Relaxed crystal structures

Na3CuFe2O6 (C2/m), relaxed in r2SCAN+U:
{"group": "C2/m", "cell": {"a": 13.739, "b": 3.011, "c": 6.348, "beta": 107.64}, "sites": [["Na", "2a", 0, 0, 0], ["Na", "4i", 0.335, 0, 0.6657], ["Cu", "2c", 0, 0, 0.5], ["Fe", "4i", 0.3343, 0, 0.1695], ["O", "4i", 0.1558, 0, 0.6079], ["O", "4i", 0.177, 0, 0.0574], ["O", "4i", 0.4897, 0, 0.2795]]}

NaFeO2 (Fd-3m), relaxed in r2SCAN+U:
{"group": "Fd-3m", "origin": 1, "cell": {"a": 8.43}, "sites": [["Na", "8b", 0.5, 0.5, 0.5], ["Fe", "8a", 0, 0, 0], ["O", "16c", 0.125, 0.125, 0.125]]}

NaFeO2 (C2221), relaxed in r2SCAN+U:
{"group": "C222_1", "cell": {"a": 5.511, "b": 10.216, "c": 9.129}, "sites": [["Na", "4b", 0, 0.5831, 0.25], ["Na", "4b", 0, 0.886, 0.25], ["Fe", "8c", 0.8962, 0.3323, 0.0586], ["O", "4b", 0, 0.3618, 0.25], ["O", "4a", 0.2985, 0, 0], ["O", "8c", 0.6148, 0.2317, 0.0783]]}
